Relaxed surfaces of YCrCoSi2 (P4/nmm)

Miller indices refer to the conventional cell with roughly a = 3.9 Å, c = 10.2 Å. A slab's termination, or an adsorbate's site, needn't be the most stable one. Unless it was free, the lattice is the bulk crystal's, which may come from another functional.

A (001) slab (4 Co, 4 Cr, 8 Si and 4 Y atoms), relaxed in r2SCAN with the first 10 atoms held:
20
Lattice="3.8995 0 0 0 3.8995 0 0 0 34.5695" pbc="T T F"
Si 2.925 2.925 12.413
Cr 2.925 0.975 13.939
Cr 0.975 2.925 13.939
Si 0.975 0.975 15.465
Y 2.925 2.925 16.659
Si 0.975 0.975 17.91
Co 2.925 0.975 19.069
Co 0.975 2.925 19.069
Si 2.925 2.925 20.229
Y 0.975 0.975 21.48
Si 0.975 0.975 7.8
Co 2.925 0.975 8.85
Co 0.975 2.925 8.849
Si 2.925 2.925 9.962
Y 0.975 0.975 11.236
Si 2.925 2.925 22.674
Cr 2.925 0.975 24.204
Cr 0.975 2.925 24.204
Si 0.975 0.975 25.801
Y 2.925 2.925 26.637

A (103) slab (16 Co, 16 Cr, 32 Si and 16 Y atoms), relaxed in r2SCAN:
80
Lattice="3.8995 0 0 0 31.1211 0 0 0 24.2994" pbc="T T F"
Si 0.975 1.142 7.727
Cr 0.975 3.66 7.68
Si 0.975 16.703 7.727
Cr 0.975 19.22 7.68
Co 2.925 11.406 7.896
Co 2.925 26.967 7.896
Si 2.925 9.23 8.201
Y 2.925 14.609 8.234
Si 2.925 24.79 8.201
Y 2.925 30.169 8.234
Y 0.975 7.031 8.53
Si 0.975 12.285 8.521
Y 0.975 22.591 8.53
Si 0.975 27.846 8.521
Si 2.925 4.802 8.673
Si 2.925 20.362 8.673
Cr 2.925 2.237 8.845
Cr 2.925 17.797 8.845
Co 0.975 9.998 8.999
Co 0.975 25.559 8.999
Cr 0.975 0.757 10.213
Cr 0.975 16.318 10.213
Co 2.925 8.504 10.3
Co 2.925 24.065 10.3
Si 0.975 13.84 10.38
Si 0.975 29.4 10.38
Si 2.925 6.266 10.632
Si 2.925 21.827 10.632
Y 2.925 11.572 10.787
Y 2.925 27.133 10.787
Y 0.975 4.013 10.929
Y 0.975 19.574 10.929
Si 0.975 9.258 11.144
Si 0.975 24.819 11.144
Si 2.925 1.773 11.317
Si 2.925 17.333 11.317
Co 0.975 7.031 11.511
Cr 2.925 14.864 11.489
Co 0.975 22.592 11.511
Cr 2.925 30.425 11.489
Co 2.925 5.598 12.789
Cr 0.975 13.325 12.811
Co 2.925 21.158 12.789
Cr 0.975 28.886 12.811
Si 0.975 10.856 12.982
Si 0.975 26.416 12.982
Si 2.925 3.371 13.156
Si 2.925 18.931 13.156
Y 2.925 8.616 13.371
Y 2.925 24.176 13.371
Y 0.975 1.057 13.513
Y 0.975 16.617 13.513
Si 0.975 6.363 13.667
Si 0.975 21.923 13.667
Si 2.925 14.35 13.92
Si 2.925 29.91 13.92
Co 0.975 4.125 13.999
Co 0.975 19.685 13.999
Cr 2.925 11.872 14.086
Cr 2.925 27.432 14.086
Co 2.925 2.63 15.3
Co 2.925 18.191 15.3
Cr 0.975 10.392 15.455
Cr 0.975 25.953 15.455
Si 0.975 7.827 15.626
Si 0.975 23.387 15.626
Si 2.925 0.344 15.779
Y 2.925 5.598 15.769
Si 2.925 15.904 15.779
Y 2.925 21.159 15.769
Si 0.975 3.399 16.098
Y 0.975 13.581 16.065
Si 0.975 18.959 16.098
Y 0.975 29.141 16.065
Co 0.975 1.223 16.404
Co 0.975 16.783 16.404
Cr 2.925 8.969 16.619
Si 2.925 11.487 16.572
Cr 2.925 24.53 16.619
Si 2.925 27.047 16.572

A (102) slab (16 Co, 16 Cr, 32 Si and 16 Y atoms), relaxed in r2SCAN:
80
Lattice="3.8995 0 0 0 25.7759 0 0 0 27.5685" pbc="T T F"
Si 2.925 6.303 7.752
Si 2.925 19.191 7.752
Cr 0.975 0.633 8.369
Cr 0.975 13.521 8.369
Y 0.975 4.155 8.536
Co 0.975 6.976 8.514
Y 0.975 17.043 8.536
Co 0.975 19.864 8.514
Si 0.975 11.047 8.916
Si 0.975 23.935 8.916
Si 2.925 1.953 9.13
Si 2.925 14.841 9.13
Y 2.925 9.002 9.755
Cr 2.925 12.326 9.761
Y 2.925 21.89 9.755
Cr 2.925 25.214 9.761
Co 2.925 5.887 10.015
Co 2.925 18.775 10.015
Si 0.975 6.777 10.716
Si 0.975 19.665 10.716
Si 2.925 3.77 10.785
Si 2.925 16.658 10.785
Cr 0.975 11.128 11.415
Cr 0.975 24.016 11.415
Y 0.975 1.606 11.504
Co 0.975 4.673 11.516
Y 0.975 14.494 11.504
Co 0.975 17.561 11.516
Si 0.975 8.744 12.104
Si 0.975 21.632 12.104
Si 2.925 12.353 12.288
Si 2.925 25.241 12.288
Co 2.925 3.507 13.028
Y 2.925 6.602 12.992
Cr 2.925 9.964 12.981
Co 2.925 16.394 13.028
Y 2.925 19.49 12.992
Cr 2.925 22.852 12.981
Si 2.925 1.398 13.808
Si 0.975 4.41 13.761
Si 2.925 14.286 13.808
Si 0.975 17.298 13.761
Co 0.975 2.302 14.541
Co 0.975 15.19 14.541
Cr 0.975 8.733 14.588
Y 0.975 12.094 14.577
Cr 0.975 21.621 14.588
Y 0.975 24.982 14.577
Si 0.975 6.343 15.28
Si 0.975 19.231 15.28
Si 2.925 9.953 15.465
Si 2.925 22.841 15.465
Co 2.925 1.136 16.052
Y 2.925 4.202 16.065
Co 2.925 14.024 16.052
Y 2.925 17.09 16.065
Cr 2.925 7.568 16.153
Cr 2.925 20.456 16.153
Si 0.975 2.039 16.784
Si 0.975 14.927 16.784
Si 2.925 11.92 16.852
Si 2.925 24.808 16.852
Co 0.975 12.809 17.554
Co 0.975 25.697 17.554
Cr 0.975 6.371 17.807
Y 0.975 9.695 17.813
Cr 0.975 19.259 17.807
Y 0.975 22.583 17.813
Si 0.975 3.855 18.438
Si 0.975 16.743 18.438
Si 2.925 7.65 18.652
Si 2.925 20.538 18.652
Y 2.925 1.654 19.032
Y 2.925 14.542 19.032
Co 2.925 11.72 19.054
Co 2.925 24.608 19.054
Cr 2.925 5.175 19.2
Cr 2.925 18.063 19.2
Si 0.975 12.393 19.816
Si 0.975 25.281 19.816

A (104) slab (20 Co, 20 Cr, 40 Si and 20 Y atoms, net moment 3.6 μB), relaxed in r2SCAN with the first 50 atoms held:
100
Lattice="3.8995 0 0 0 37.3402 0 0 0 28.3616" pbc="T T F"
Si 0.975 16.14 11.936
Si 0.975 34.81 11.936
Si 0.975 11.538 12.036
Y 2.925 13.855 12.01
Si 0.975 30.209 12.036
Y 2.925 32.525 12.01
Co 0.975 9.272 12.14
Cr 0.975 18.608 12.14
Co 0.975 27.943 12.14
Cr 0.975 37.278 12.14
Co 2.925 7.644 13.211
Cr 2.925 16.979 13.211
Co 2.925 26.314 13.211
Cr 2.925 35.649 13.211
Y 0.975 3.061 13.34
Si 2.925 5.378 13.314
Y 0.975 21.731 13.34
Si 2.925 24.048 13.314
Si 2.925 0.776 13.415
Si 2.925 19.446 13.415
Si 0.975 12.882 14.079
Si 0.975 31.552 14.079
Si 0.975 8.281 14.179
Y 2.925 10.597 14.153
Si 0.975 26.951 14.179
Y 2.925 29.267 14.153
Co 0.975 6.015 14.283
Cr 0.975 15.35 14.283
Co 0.975 24.685 14.283
Cr 0.975 34.02 14.283
Co 2.925 4.386 15.354
Cr 2.925 13.721 15.354
Co 2.925 23.056 15.354
Cr 2.925 32.391 15.354
Si 2.925 2.12 15.457
Y 0.975 18.473 15.483
Si 2.925 20.79 15.457
Y 0.975 37.143 15.483
Si 2.925 16.188 15.558
Si 2.925 34.858 15.558
Si 0.975 9.624 16.222
Si 0.975 28.294 16.222
Si 0.975 5.023 16.322
Y 2.925 7.339 16.296
Si 0.975 23.693 16.322
Y 2.925 26.009 16.296
Co 0.975 2.757 16.426
Cr 0.975 12.092 16.426
Co 0.975 21.427 16.426
Cr 0.975 30.762 16.426
Si 0.975 4.149 7.736
Cr 0.975 6.611 7.817
Cr 2.925 4.957 8.847
Si 2.925 7.477 9.038
Si 2.925 11.893 9.108
Co 2.925 14.085 9.114
Y 0.975 9.691 9.196
Si 0.975 19.33 9.738
Si 0.975 0.862 9.933
Si 0.975 14.849 9.88
Y 2.925 17.194 9.92
Cr 0.975 3.269 9.962
Co 0.975 12.541 10.017
Cr 0.975 21.83 10.049
Cr 2.925 20.246 11.003
Cr 2.925 1.597 11.068
Co 2.925 10.893 11.115
Si 2.925 4.072 11.222
Y 0.975 6.352 11.168
Si 2.925 8.632 11.177
Si 2.925 22.822 11.181
Si 2.925 27.284 11.208
Y 0.975 25.049 11.31
Co 2.925 29.478 11.254
Cr 2.925 29.217 17.417
Co 2.925 1.133 17.493
Cr 2.925 10.45 17.482
Co 2.925 19.828 17.496
Y 0.975 15.224 17.628
Si 2.925 17.551 17.581
Y 0.975 33.816 17.577
Si 2.925 36.17 17.61
Si 2.925 12.917 17.704
Si 2.925 31.694 17.753
Y 2.925 22.643 18.218
Y 2.925 4.013 18.323
Si 0.975 1.779 18.426
Si 0.975 6.246 18.448
Co 0.975 36.925 18.376
Co 0.975 18.223 18.513
Si 0.975 20.512 18.524
Cr 0.975 8.822 18.624
Cr 2.925 7.247 19.578
Co 2.925 16.571 19.623
Y 0.975 11.881 19.71
Si 2.925 14.221 19.757
Si 2.925 9.74 19.894
Y 2.925 19.345 20.339
Co 0.975 15.035 20.463
Si 0.975 17.242 20.557
